Relaxed structures from a DFT study of the C11b WSi2(110) / about 10 Å of melt-quenched TiN / C11b WSi2(110) junction

They can include metastable forms and reference structures, such as a clean host or a free molecule. Learned potentials proposed many of the starting structures, and made any amorphous part.

The stack (40 N, 100 Si, 40 Ti and 50 W atoms), relaxed in r2SCAN under constraints:
230
Lattice="7.8511 0 0 -3.8469 11.2863 0 0 0 44" pbc="T T F"
W 1.971 1.129 6.5
Si 4.582 1.139 6.5
Si 7.211 1.118 6.5
Si 0.672 3.396 6.5
Si 3.301 3.376 6.5
W 5.912 3.386 6.5
Si -0.609 5.633 6.5
W 2.002 5.643 6.5
Si 4.613 5.653 6.5
W -1.908 7.9 6.5
Si 0.703 7.911 6.5
Si 3.332 7.89 6.5
Si -0.578 10.147 6.5
Si -3.206 10.168 6.5
W 2.034 10.158 6.5
W 0 0 8.771
Si 2.611 0.01 8.771
Si 1.33 2.247 8.771
W 3.941 2.257 8.771
Si 6.552 2.267 8.771
W 0.031 4.514 8.771
Si 2.643 4.525 8.771
Si 5.271 4.504 8.771
Si -1.267 6.782 8.771
Si 1.362 6.762 8.771
W 3.973 6.772 8.771
Si -2.548 9.019 8.771
W 0.063 9.029 8.771
Si 2.674 9.039 8.771
Si 1.393 11.276 8.771
W 1.969 1.131 11.042
Si 7.206 1.124 11.043
Si 0.677 3.388 11.039
W 5.914 3.383 11.044
Si -0.603 5.63 11.028
W 2.003 5.641 11.034
Si 4.614 5.646 11.028
W -1.907 7.902 11.029
Si 0.712 7.904 11.026
Si 3.324 7.898 11.028
Si -3.213 10.177 11.034
Si -0.578 10.159 11.03
W 2.033 10.16 11.041
Si 4.583 1.138 11.054
Si 3.299 3.371 11.054
Si 2.606 0.032 13.319
W 7.839 0.003 13.308
W 3.93 2.249 13.328
W 0.054 4.519 13.294
Si 2.643 4.513 13.333
Si 5.27 4.482 13.297
Si -1.263 6.748 13.276
Si 1.357 6.76 13.322
W 3.955 6.776 13.289
Si -2.542 9.04 13.255
W 0.082 9.025 13.286
Si 2.679 9.051 13.329
Si 5.247 0.012 13.364
Si 1.315 2.256 13.368
Si 6.561 2.258 13.367
Si -0.498 10.185 15.45
W 5.903 3.375 15.5
Si -0.679 5.561 15.519
Si 4.604 5.586 15.461
W -1.927 7.87 15.453
Si 0.596 7.927 15.532
Si 3.387 7.887 15.528
Si -3.109 10.174 15.479
W 1.996 1.141 15.586
Si 0.71 3.437 15.643
Si 3.291 3.391 15.639
W 1.977 5.709 15.626
Si 4.569 1.135 15.747
Si 7.215 1.191 15.709
W 2.099 10.149 15.65
N -2.322 10.765 17.052
N -2.036 7.697 17.527
Ti 1.906 8.082 17.618
N 1.931 6.175 17.699
Ti 4.399 9.18 17.798
Ti -0.811 9.269 17.832
N 2.488 9.938 17.772
Ti 4.221 6.416 17.857
Ti 3.878 2.44 17.958
Ti 0.041 2.549 18.01
Ti -0.473 6.449 18.035
Ti 6.068 0.496 18.064
N 3.991 4.475 18.386
Ti 1.968 4.493 18.538
Ti 1.922 0.427 18.664
N -0.139 4.47 18.66
N 5.673 2.311 18.818
N 2.062 2.508 18.826
N 3.952 0.098 18.878
N 0.009 0.902 19.032
Ti 5.751 4.222 19.112
N 0.446 8.21 19.071
N 3.455 7.769 19.24
N -2.188 9.553 19.412
N -1.865 6.229 19.669
Ti 0.911 10.044 19.99
Ti 1.766 7.066 20.172
N 1.979 5.03 20.463
Ti -1.023 7.959 20.489
Ti -0.123 5.012 20.636
N 2.529 10.719 20.695
Ti 5.58 1.808 20.776
Ti 2.239 2.989 20.846
Ti 4.364 6.615 20.825
Ti 4.138 9.259 20.768
Ti 0.103 0.688 21.003
N 6.361 3.628 21.076
N 3.909 2.365 21.598
N 0.129 6.629 21.669
N 2.654 7.818 21.758
N -0.031 9.663 21.757
Ti 3.011 0.424 21.852
N -2.577 7.98 21.944
N -2.625 10.703 21.909
N 1.392 1.861 22.217
N 4.122 5.493 22.35
Ti 2.137 5.364 22.507
N 6.683 1.214 22.625
Ti 4.995 3.892 22.552
Ti 1.665 10.805 22.629
Ti -0.112 3.133 22.763
Ti 0.821 8.016 22.832
Ti -1.725 9.337 23.011
Ti -1.895 6.52 23.227
Ti 0.55 0.397 23.636
N -1.192 4.761 23.621
Ti 3.428 8.105 23.622
N 4.143 0.606 23.675
Ti 2.808 2.44 23.653
N 1.406 3.898 24.02
N 1.87 9.442 24.017
N 1.822 6.62 24.1
N -0.681 7.8 24.202
Ti 5.706 1.696 24.373
N 4.496 3.293 24.416
N -3.183 9.663 24.392
Ti 0.329 5.306 24.738
N 4.772 6.582 24.771
N 1.846 1.21 24.922
Ti 3.366 0.28 25.49
Ti 5.512 4.632 25.459
N 7.046 0.96 25.55
Ti 0.565 2.496 25.564
Ti 3.07 6.235 25.623
Ti -2.174 8.367 25.629
Ti 0.832 8.483 25.587
Ti 3.14 10.104 25.682
N -0.731 9.74 25.799
N 2.919 8.114 25.869
N -0.384 4.271 26.215
Si 4.318 1.094 27.728
Si 1.705 1.111 27.813
W 6.976 1.06 27.772
Si 5.541 3.273 27.828
Si 4.392 5.519 27.758
Si 1.714 5.562 27.813
Si 1.714 10.136 27.834
W 2.957 3.333 27.908
Si 0.37 3.359 27.857
W -0.876 5.553 27.89
W 3.071 7.876 27.88
W -0.869 10.008 27.893
Si -3.371 10.108 27.877
Si 0.389 7.738 27.98
Si -2.194 7.759 28.038
W 1.028 2.17 30.133
Si 3.647 2.194 30.068
Si 6.28 2.176 30.081
Si -0.257 4.449 30.109
Si 2.369 4.428 30.083
W 4.991 4.446 30.123
W 1.088 6.701 30.148
Si 3.691 6.684 30.108
W -2.846 8.966 30.142
Si -0.219 8.963 30.144
Si 2.398 8.967 30.11
Si -1.504 11.228 30.104
W 1.106 11.218 30.088
Si 3.716 11.233 30.077
Si -1.542 6.682 30.187
Si 1.678 1.066 32.38
Si 4.305 1.052 32.383
W 6.912 1.055 32.383
Si 0.397 3.302 32.386
W 3.01 3.313 32.381
Si 5.622 3.318 32.376
W -0.897 5.567 32.399
Si 1.721 5.571 32.401
Si 4.337 5.558 32.392
Si -2.2 7.838 32.409
Si 0.437 7.822 32.4
W 3.043 7.831 32.393
W -0.868 10.089 32.389
Si 1.744 10.099 32.382
Si 4.364 10.088 32.398
W 1.038 2.185 34.656
Si 3.65 2.195 34.656
Si 6.278 2.175 34.656
Si 2.368 4.432 34.656
W 4.98 4.442 34.656
Si -0.26 4.452 34.656
Si -1.541 6.689 34.656
W 1.07 6.7 34.656
Si 3.681 6.71 34.656
Si 2.4 8.947 34.656
W -2.84 8.957 34.656
Si -0.229 8.967 34.656
Si -1.51 11.204 34.656
W 1.101 11.214 34.656
Si 3.712 11.224 34.656
Si 4.308 1.046 36.927
Si 1.679 1.067 36.927
W 6.919 1.056 36.927
Si 0.398 3.303 36.927
W 3.009 3.314 36.927
Si 5.62 3.324 36.927
W -0.901 5.571 36.927
Si 1.71 5.581 36.927
Si 4.339 5.561 36.927
Si -2.199 7.838 36.927
Si 0.429 7.818 36.927
W 3.04 7.828 36.927
W -0.869 10.085 36.927
Si 1.742 10.096 36.927
Si 4.371 10.075 36.927

The stack (40 N, 100 Si, 40 Ti and 50 W atoms), relaxed in r2SCAN under constraints:
230
Lattice="7.8511 0 0 -3.8469 11.2863 0 0 0 44" pbc="T T F"
W 1.971 1.129 6.5
Si 4.582 1.139 6.5
Si 7.211 1.118 6.5
Si 0.672 3.396 6.5
Si 3.301 3.376 6.5
W 5.912 3.386 6.5
Si -0.609 5.633 6.5
W 2.002 5.643 6.5
Si 4.613 5.653 6.5
W -1.908 7.9 6.5
Si 0.703 7.911 6.5
Si 3.332 7.89 6.5
Si -0.578 10.147 6.5
Si -3.206 10.168 6.5
W 2.034 10.158 6.5
W 0 0 8.771
Si 2.611 0.01 8.771
Si 1.33 2.247 8.771
W 3.941 2.257 8.771
Si 6.552 2.267 8.771
W 0.031 4.514 8.771
Si 2.643 4.525 8.771
Si 5.271 4.504 8.771
Si -1.267 6.782 8.771
Si 1.362 6.762 8.771
W 3.973 6.772 8.771
Si -2.548 9.019 8.771
W 0.063 9.029 8.771
Si 2.674 9.039 8.771
Si 1.393 11.276 8.771
Si 3.294 3.374 11.025
W 5.906 3.375 11.041
W 2.006 5.641 11.029
Si 4.618 5.642 11.019
W -1.904 7.907 11.031
Si 0.696 7.909 11.016
Si 3.332 7.894 11.018
Si -3.205 10.176 11.039
Si -0.582 10.156 11.039
W 2.029 10.163 11.035
W 1.967 1.13 11.063
Si 4.582 1.142 11.056
Si 7.21 1.125 11.053
Si 0.674 3.387 11.052
Si -0.608 5.624 11.05
Si 1.334 6.761 13.249
Si 2.667 9.047 13.249
Si 2.588 0.009 13.344
W 3.936 2.251 13.32
W 0.015 4.517 13.276
Si 2.636 4.489 13.308
Si 5.276 4.491 13.302
Si -1.267 6.761 13.305
W 3.991 6.789 13.255
Si -2.547 9.016 13.299
W 0.064 9.042 13.313
Si 1.405 11.27 13.325
W 3.995 11.28 13.348
Si 1.323 2.269 13.427
Si 6.586 2.273 13.386
Si 4.497 1.077 15.414
W 2.038 5.644 15.376
Si 3.295 7.926 15.359
Si 4.612 5.674 15.532
Si 0.777 7.877 15.525
W 5.907 3.415 15.601
Si -0.521 5.639 15.586
W -1.89 7.879 15.563
Si -3.315 10.12 15.559
Si -0.594 10.128 15.573
W 1.962 1.043 15.686
Si 7.271 1.22 15.687
W 1.955 10.186 15.729
Si 3.381 3.285 15.79
Si 0.95 3.397 16.099
N 3.525 5.778 17.008
N -1.393 4.728 17.097
N 3.613 9.596 17.212
Ti 5.489 1.499 17.636
N 1.151 10.76 17.741
N -1.826 8.128 17.753
Ti 0.164 8.907 17.844
Ti -2.282 10.079 17.803
N 2.211 0.666 17.926
Ti 4.055 7.527 17.865
Ti 1.804 5.311 18.051
Ti -0.988 6.335 18.086
Ti 4.636 4.517 18.249
N 0.952 7.177 18.193
Ti 2.571 2.518 18.33
Ti -0.487 3.359 18.34
N 7.169 1.257 18.668
Ti 2.884 10.661 18.77
N 5.16 6.306 19.304
Ti 3.903 0.078 19.365
N 0.113 5.041 19.358
N 2.968 4.285 19.474
Ti 1.024 0.905 19.641
N 5.662 3.26 19.574
N -0.556 9.547 19.594
N -3.209 10.081 19.706
Ti 0.868 6.838 20.216
Ti -2.008 8.195 20.215
N 2.929 1.547 20.328
Ti 3.532 6.204 20.524
Ti 1.202 3.939 20.612
N 2.287 8.132 20.602
N 1.822 11.02 20.578
Ti 6.445 1.73 20.658
Ti -1.556 5.161 20.657
Ti 4.109 3.161 20.93
Ti 0.605 9.234 21.23
N 0.469 1.909 21.288
Ti 3.506 9.703 21.295
N -0.75 7.127 21.517
N 1.886 5.8 21.737
N 4.585 4.96 21.812
N -0.389 4.297 21.925
N 4.543 8.019 21.874
Ti 2.15 0.98 22.206
N 5.307 2.024 22.293
N -0.523 10.597 22.394
Ti 5.111 0.031 22.558
Ti 2.555 7.578 22.769
N 2.021 9.473 22.802
N -3.299 10.83 22.764
N 2.514 2.763 22.912
Ti 0.283 5.928 22.854
Ti -2.021 9.431 22.871
Ti 0.432 3.014 23.001
Ti 5.229 6.518 23.022
Ti 2.944 4.704 23.054
Ti 5.594 2.337 24.213
N 1.115 7.446 24.232
N 1.11 4.528 24.274
N 3.595 6.228 24.268
N 5.802 4.434 24.394
N -2.013 8.164 24.437
N 5.641 0.286 24.495
Ti -0.053 0.295 24.553
N -0.276 2.258 24.686
Ti 1.785 9.512 24.751
N 2.105 0.576 24.966
Ti 2.153 2.489 25.07
Ti -0.376 7.729 25.36
Ti 4.215 7.768 25.383
Ti -0.5 4.206 25.453
Ti 1.821 5.92 25.498
N 3.638 9.645 25.541
N 4.101 2.569 25.579
Ti 4.395 4.62 25.624
Ti 4.045 0.455 25.744
N 0.016 9.649 25.694
Ti -1.952 10.114 25.828
N -0.128 6.002 26.261
Si 3.081 9.43 27.368
W 4.203 2.534 27.745
Si 1.537 2.535 27.832
Si 6.872 2.575 27.828
Si 2.858 4.82 27.767
Si -0.949 7.047 27.808
W 0.362 9.344 27.794
Si 2.806 0.301 27.939
Si 5.647 0.285 27.866
Si 5.607 4.807 27.875
W 4.304 7.024 27.923
Si 1.752 7.176 27.924
W 0.286 0.29 28.04
W 0.336 4.861 27.98
Si -2.36 9.248 28.084
Si 4.883 1.436 30.087
Si 3.601 3.67 30.082
W 6.208 3.68 30.138
Si 4.922 5.938 30.129
Si 1.024 8.225 30.114
Si 3.612 8.207 30.111
Si -0.273 10.447 30.104
Si -0.351 1.432 30.158
W 2.291 1.436 30.154
Si 0.989 3.668 30.174
W 2.312 5.932 30.152
Si -0.296 5.955 30.154
W -1.588 8.205 30.185
Si -2.934 10.462 30.18
W 2.298 10.473 30.194
W 0.306 0.304 32.429
Si 2.922 0.304 32.408
Si 5.534 0.292 32.386
Si 1.637 2.548 32.422
W 4.245 2.561 32.419
Si 6.85 2.561 32.42
W 0.331 4.811 32.42
Si 2.954 4.818 32.406
Si 5.569 4.805 32.408
Si -0.959 7.073 32.433
Si 1.667 7.064 32.403
W 4.279 7.071 32.416
Si -2.244 9.321 32.412
W 0.362 9.32 32.432
Si 2.977 9.333 32.42
Si -0.336 1.416 34.682
W 2.275 1.426 34.682
Si 4.886 1.436 34.682
Si 0.977 3.694 34.682
Si 3.605 3.673 34.682
W 6.216 3.683 34.682
Si -0.305 5.93 34.682
W 2.307 5.941 34.682
Si 4.918 5.951 34.682
W -1.603 8.198 34.682
Si 1.008 8.208 34.682
Si 3.637 8.188 34.682
Si -0.273 10.445 34.682
Si -2.902 10.465 34.682
W 2.338 10.455 34.682
W 0.305 0.297 36.953
Si 2.916 0.308 36.953
Si 5.544 0.287 36.953
Si 1.635 2.544 36.953
W 4.246 2.555 36.953
Si 6.857 2.565 36.953
W 0.336 4.812 36.953
Si 2.947 4.822 36.953
Si 5.576 4.802 36.953
Si -0.963 7.079 36.953
Si 1.666 7.059 36.953
W 4.277 7.069 36.953
Si -2.244 9.316 36.953
W 0.367 9.326 36.953
Si 2.979 9.337 36.953

The stack (40 N, 100 Si, 40 Ti and 50 W atoms), relaxed in r2SCAN under constraints:
230
Lattice="7.8511 0 0 -3.8469 11.2863 0 0 0 44" pbc="T T F"
W 1.971 1.129 6.5
Si 4.582 1.139 6.5
Si 7.211 1.118 6.5
Si 0.672 3.396 6.5
Si 3.301 3.376 6.5
W 5.912 3.386 6.5
Si -0.609 5.633 6.5
W 2.002 5.643 6.5
Si 4.613 5.653 6.5
W -1.908 7.9 6.5
Si 0.703 7.911 6.5
Si 3.332 7.89 6.5
Si -0.578 10.147 6.5
Si -3.206 10.168 6.5
W 2.034 10.158 6.5
W 0 0 8.771
Si 2.611 0.01 8.771
Si 1.33 2.247 8.771
W 3.941 2.257 8.771
Si 6.552 2.267 8.771
W 0.031 4.514 8.771
Si 2.643 4.525 8.771
Si 5.271 4.504 8.771
Si -1.267 6.782 8.771
Si 1.362 6.762 8.771
W 3.973 6.772 8.771
Si -2.548 9.019 8.771
W 0.063 9.029 8.771
Si 2.674 9.039 8.771
Si 1.393 11.276 8.771
W 1.971 1.123 11.041
Si 4.589 1.129 11.035
Si 7.213 1.114 11.034
Si 0.675 3.387 11.011
Si 3.3 3.379 11.038
W 5.909 3.389 11.032
Si -0.614 5.634 11.028
W 1.991 5.641 11.031
Si 4.605 5.656 11.028
W -1.903 7.914 11.033
Si 0.711 7.912 11.03
Si -3.206 10.164 11.037
Si 3.323 7.896 11.07
Si -0.575 10.15 11.052
W 2.033 10.159 11.058
Si -1.307 6.811 13.249
Si 2.639 0.008 13.34
W 3.946 2.241 13.289
Si 1.351 2.252 13.305
Si 6.564 2.264 13.277
W 0.042 4.505 13.261
Si 2.645 4.541 13.308
Si 5.231 4.528 13.312
Si 1.341 6.779 13.33
W 3.949 6.803 13.267
Si -2.565 9.022 13.334
W -3.821 11.284 13.332
W 0.061 9.028 13.35
Si 2.68 9.035 13.4
Si 1.411 11.277 13.369
Si -0.88 5.591 15.246
Si 7.188 1.177 15.491
Si 3.337 3.363 15.47
W 5.925 3.357 15.459
W 1.916 5.636 15.508
Si -0.483 10.125 15.528
W 2.012 1.182 15.608
Si 0.645 3.383 15.621
W -1.949 7.83 15.627
Si -3.071 10.201 15.568
Si 4.609 1.193 15.68
Si 3.309 7.756 15.652
Si 0.667 7.852 15.683
W 2.126 10.154 15.712
Si 4.44 5.519 15.995
N 1.121 4.418 17.071
Ti -0.303 5.932 17.557
Ti -0.001 0.386 17.717
N -1.999 7.42 17.679
N 1.82 1.278 17.815
N 4.128 5.199 17.756
Ti 4.429 9.033 17.807
Ti -0.868 10.815 17.849
N 2.66 10.204 17.858
Ti 1.722 8.342 18.006
Ti 5.299 3.741 18.121
Ti 0.478 3.012 18.363
Ti 2.217 5.16 18.609
N 4.285 0.479 19.04
N -1.006 4.467 19.027
Ti 4.571 6.627 19.012
N 0.84 6.672 19.066
Ti -0.913 8.128 19.093
N 0.506 9.394 19.171
N -2.178 9.946 19.227
Ti 3.034 1.831 19.314
N 3.349 8.176 19.328
N 7.232 1.49 19.352
N 1.781 3.534 19.661
Ti 1.951 10.724 19.663
N 4.578 3.039 19.753
N 3.282 5.683 20.335
Ti -0.5 5.886 20.49
N -2.006 7.137 20.496
Ti -0.665 10.543 20.6
Ti 2.165 7.255 20.651
Ti 0.553 0.802 20.758
Ti 6.371 3.033 20.762
Ti 4.756 8.997 20.83
Ti 3.238 3.847 20.931
N 2.657 1.112 21.219
N 3.542 10.567 21.226
Ti 4.641 6.079 21.725
N 0.976 10.203 21.695
N -1.174 4.655 21.896
N 0.213 2.213 21.995
N 0.495 6.956 21.978
N -1.717 9.736 22.136
N 5.487 2.114 22.254
N 3.386 7.73 22.302
Ti 0.681 4.026 22.711
Ti -0.086 8.788 22.727
Ti 4.534 0.61 22.78
Ti 2.632 9.727 22.811
N 2.784 3.819 22.878
Ti 1.975 1.766 23.089
Ti 4.811 3.702 23.233
Ti -0.97 6.112 23.381
Ti 1.726 6.998 23.591
Ti 7.049 1.823 23.663
N 4.987 5.592 23.689
N 6.067 0.084 23.967
Ti 4.444 7.488 23.987
N -1.496 7.942 24.023
Ti -2.142 9.989 24.127
N 0.924 0.559 24.312
N 0.555 5.448 24.315
N 3.621 1.167 24.518
N 0.92 2.997 24.529
N 1.086 8.655 24.547
Ti 2.32 4.529 24.695
N 3.918 9.29 24.709
N 5.981 3.278 24.802
N 3.055 6.447 25.091
Ti 0.641 10.721 25.339
Ti 3.533 11.042 25.425
Ti 2.051 1.859 25.74
Ti -0.338 4.081 25.663
Ti 4.791 4.985 25.717
Ti -0.619 8.133 25.758
Ti 2.589 8.211 25.826
N -1.12 9.99 25.824
Ti 4.913 2.168 26.025
N 3.358 3.47 25.957
N 5.833 0.305 26.58
Si -2.299 8.026 27.908
Si 0.485 3.608 28.047
W 3.063 3.606 28.035
Si 5.748 3.656 28.006
Si 1.733 5.907 28.029
Si 0.517 8.057 28.039
W -0.908 10.317 27.988
Si 1.705 10.325 27.956
Si 1.546 1.255 28.093
W 6.889 1.333 28.088
W -0.887 5.848 28.073
Si 4.33 5.891 28.136
Si -3.485 10.29 28.113
Si 4.08 1.292 28.259
W 3.044 8.148 28.326
Si 2.324 0.2 30.332
W 4.928 0.221 30.343
Si 7.552 0.226 30.323
W 1.055 2.485 30.331
Si 6.292 2.469 30.31
Si 2.373 4.743 30.315
W 4.996 4.714 30.34
Si -0.239 4.751 30.293
Si -1.527 6.981 30.273
Si -0.228 9.244 30.278
Si 3.656 2.507 30.352
W 1.072 6.991 30.37
Si 3.708 6.978 30.404
W -2.807 9.261 30.366
Si 2.388 9.268 30.403
Si 4.309 1.339 32.605
W 6.92 1.346 32.607
Si 1.684 1.355 32.613
Si 0.401 3.597 32.6
W 3.015 3.604 32.615
Si 5.634 3.608 32.61
Si 4.352 5.844 32.617
W -0.895 5.857 32.612
Si 1.716 5.866 32.612
Si -2.185 8.12 32.608
Si 0.428 8.111 32.602
W 3.045 8.12 32.626
Si -3.474 10.369 32.603
W -0.861 10.379 32.617
Si 1.74 10.388 32.634
Si 2.343 0.207 34.878
W 4.954 0.218 34.878
Si 7.565 0.228 34.878
W 1.044 2.475 34.878
Si 3.656 2.485 34.878
Si 6.284 2.465 34.878
Si -0.254 4.742 34.878
Si 2.374 4.722 34.878
W 4.986 4.732 34.878
Si -1.535 6.979 34.878
W 1.076 6.989 34.878
Si 3.687 7 34.878
W -2.834 9.247 34.878
Si 2.406 9.236 34.878
Si -0.223 9.257 34.878
Si 4.314 1.336 37.149
W 6.925 1.346 37.149
Si 1.685 1.356 37.149
Si 0.404 3.593 37.149
W 3.015 3.603 37.149
Si 5.626 3.614 37.149
W -0.895 5.861 37.149
Si 1.716 5.871 37.149
Si 4.345 5.85 37.149
Si -2.193 8.128 37.149
Si 0.435 8.108 37.149
W 3.046 8.118 37.149
Si -3.475 10.365 37.149
W -0.863 10.375 37.149
Si 1.748 10.385 37.149

One of the parted halves (40 N, 50 Si, 40 Ti and 25 W atoms), relaxed in r2SCAN with the first 30 atoms held:
155
Lattice="7.8511 0 0 -3.8469 11.2863 0 0 0 44" pbc="T T F"
W 1.971 1.129 6.5
Si 4.582 1.139 6.5
Si 7.211 1.118 6.5
Si 0.672 3.396 6.5
Si 3.301 3.376 6.5
W 5.912 3.386 6.5
Si -0.609 5.633 6.5
W 2.002 5.643 6.5
Si 4.613 5.653 6.5
W -1.908 7.9 6.5
Si 0.703 7.911 6.5
Si 3.332 7.89 6.5
Si -0.578 10.147 6.5
Si -3.206 10.168 6.5
W 2.034 10.158 6.5
W 0 0 8.771
Si 2.611 0.01 8.771
Si 1.33 2.247 8.771
W 3.941 2.257 8.771
Si 6.552 2.267 8.771
W 0.031 4.514 8.771
Si 2.643 4.525 8.771
Si 5.271 4.504 8.771
Si -1.267 6.782 8.771
Si 1.362 6.762 8.771
W 3.973 6.772 8.771
Si -2.548 9.019 8.771
W 0.063 9.029 8.771
Si 2.674 9.039 8.771
Si 1.393 11.276 8.771
W 1.969 1.132 11.042
Si 7.205 1.125 11.04
Si 0.674 3.388 11.035
W 5.913 3.383 11.048
Si -0.607 5.63 11.021
W 2.002 5.64 11.038
Si 4.611 5.645 11.029
W -1.909 7.901 11.031
Si 0.712 7.903 11.025
Si 3.323 7.896 11.03
Si -3.215 10.176 11.03
Si -0.577 10.158 11.026
W 2.032 10.16 11.044
Si 4.584 1.14 11.052
Si 3.3 3.372 11.055
Si -2.545 9.039 13.25
Si 2.61 0.03 13.306
W 7.842 0.006 13.306
Si 1.318 2.25 13.35
W 3.933 2.251 13.337
W 0.045 4.518 13.294
Si 2.638 4.518 13.333
Si 5.264 4.482 13.31
Si -1.269 6.748 13.267
Si 1.353 6.758 13.329
W 3.948 6.769 13.297
W 0.081 9.023 13.282
Si 2.679 9.049 13.335
Si 5.249 0.009 13.363
Si 6.556 2.258 13.38
W -1.932 7.868 15.44
Si -0.498 10.193 15.429
Si 0.713 3.44 15.549
W 5.913 3.367 15.548
Si -0.687 5.566 15.507
Si 4.59 5.581 15.484
Si 0.588 7.93 15.532
Si 3.377 7.873 15.534
Si -3.11 10.179 15.458
W 1.996 1.155 15.585
Si 3.29 3.39 15.623
Si 7.215 1.179 15.716
W 1.95 5.705 15.658
W 2.094 10.147 15.656
Si 4.575 1.129 15.754
N -2.349 10.76 17.039
N -2.02 7.68 17.511
Ti 1.911 8.085 17.606
Ti 4.374 9.148 17.698
N 1.862 6.157 17.788
Ti -0.796 9.27 17.767
N 2.446 9.986 17.787
Ti 0.349 2.517 17.922
Ti 4.277 6.387 17.896
Ti 3.79 2.371 17.98
Ti -0.459 6.382 17.991
Ti 6.105 0.57 18.099
N 3.985 4.419 18.312
Ti 1.911 0.299 18.721
N -0.098 4.336 18.703
Ti 2.051 4.503 18.682
N 0.018 11.214 18.728
N -0.021 0.995 19.016
N 2.119 2.459 19.026
Ti 5.748 4.087 19.018
N 0.419 8.196 19.035
N 5.334 2.167 19.115
N 3.435 7.776 19.224
N -2.212 9.543 19.34
N -1.971 6.124 19.562
Ti 0.889 10.019 19.908
Ti 1.696 6.964 20.058
Ti -1.117 7.865 20.363
Ti -0.162 4.928 20.637
N 2.049 4.988 20.611
Ti 4.145 9.265 20.589
N 2.528 10.664 20.654
Ti 4.239 6.471 20.783
Ti 0.046 0.735 20.986
Ti 5.459 1.938 21.01
Ti 2.232 2.988 21.013
N 6.232 3.724 21.208
N -0.05 6.58 21.637
N 2.503 7.505 21.726
N -2.67 7.954 21.732
N -0.044 9.651 21.697
N -2.719 10.687 21.81
N 3.848 2.391 21.956
Ti 2.98 0.408 22.07
N 1.353 1.831 22.336
N 6.648 1.192 22.609
Ti 1.702 10.76 22.569
Ti 2.198 5.429 22.65
Ti 0.811 8.057 22.706
Ti 4.896 3.992 22.814
N 4.154 5.767 22.757
Ti -1.775 9.303 22.82
Ti -0.202 3.085 22.862
Ti -1.682 6.525 22.914
Ti 3.603 7.983 23.276
Ti 0.555 0.393 23.619
N 4.137 0.442 23.843
N -1.222 4.808 23.791
Ti 2.788 2.407 23.907
N 2.007 9.305 23.895
N 1.375 3.837 24.099
N -0.684 7.76 24.059
Ti 5.658 1.566 24.351
N 1.845 6.62 24.433
N -2.899 9.74 24.538
N 4.501 3.23 24.683
Ti 0.383 5.182 24.869
Ti -1.036 10.914 25.051
N 1.861 1.286 25.261
Ti 3.169 9.983 25.348
Ti -1.959 8.166 25.445
Ti 0.931 8.404 25.382
N 6.994 0.737 25.47
Ti 5.696 4.549 25.532
Ti 0.303 2.359 25.624
Ti 3.266 6.833 25.771
N 5.143 6.352 25.953
N -0.56 9.351 26.149
N -0.404 4.11 26.244
N 2.61 8.452 26.443

One of the parted halves (50 Si and 25 W atoms), relaxed in r2SCAN with the first 30 atoms held:
75
Lattice="7.8511 0 0 -3.8469 11.2863 0 0 0 44" pbc="T T F"
W 1.038 2.185 34.656
Si 3.65 2.195 34.656
Si 6.278 2.175 34.656
Si 2.368 4.432 34.656
W 4.98 4.442 34.656
Si -0.26 4.452 34.656
Si -1.541 6.689 34.656
W 1.07 6.7 34.656
Si 3.681 6.71 34.656
Si 2.4 8.947 34.656
W -2.84 8.957 34.656
Si -0.229 8.967 34.656
Si -1.51 11.204 34.656
W 1.101 11.214 34.656
Si 3.712 11.224 34.656
Si 4.308 1.046 36.927
Si 1.679 1.067 36.927
W 6.919 1.056 36.927
Si 0.398 3.303 36.927
W 3.009 3.314 36.927
Si 5.62 3.324 36.927
W -0.901 5.571 36.927
Si 1.71 5.581 36.927
Si 4.339 5.561 36.927
Si -2.199 7.838 36.927
Si 0.429 7.818 36.927
W 3.04 7.828 36.927
W -0.869 10.085 36.927
Si 1.742 10.096 36.927
Si 4.371 10.075 36.927
Si 4.322 1.017 27.813
Si 1.662 1.095 27.813
Si 0.413 3.274 27.813
Si 5.603 3.353 27.813
Si 4.354 5.532 27.813
Si 1.693 5.61 27.813
Si 0.444 7.789 27.813
Si -2.217 7.867 27.813
Si 4.385 10.046 27.813
Si 1.724 10.124 27.813
W 6.917 1.056 27.966
W 3.008 3.314 27.966
W -0.902 5.571 27.966
W 3.039 7.828 27.966
W -0.871 10.085 27.966
Si 3.649 2.193 30.097
Si 6.276 2.176 30.097
Si 2.366 4.434 30.097
Si -0.26 4.451 30.097
Si -1.544 6.691 30.097
Si 3.681 6.708 30.097
Si 2.397 8.948 30.097
Si -0.229 8.965 30.097
Si -1.512 11.205 30.097
Si 3.712 11.223 30.097
W 1.037 2.185 30.152
W 4.978 4.442 30.152
W 1.068 6.699 30.152
W -2.841 8.957 30.152
W 1.1 11.214 30.152
Si 1.682 1.059 32.384
Si 4.303 1.053 32.384
W 6.918 1.056 32.401
Si 0.393 3.31 32.384
W 3.008 3.314 32.401
Si 5.624 3.317 32.384
W -0.902 5.571 32.401
Si 1.714 5.574 32.384
Si 4.334 5.568 32.384
Si -2.196 7.831 32.384
Si 0.424 7.825 32.384
W 3.04 7.828 32.401
W -0.87 10.085 32.401
Si 1.745 10.088 32.384
Si 4.366 10.082 32.384
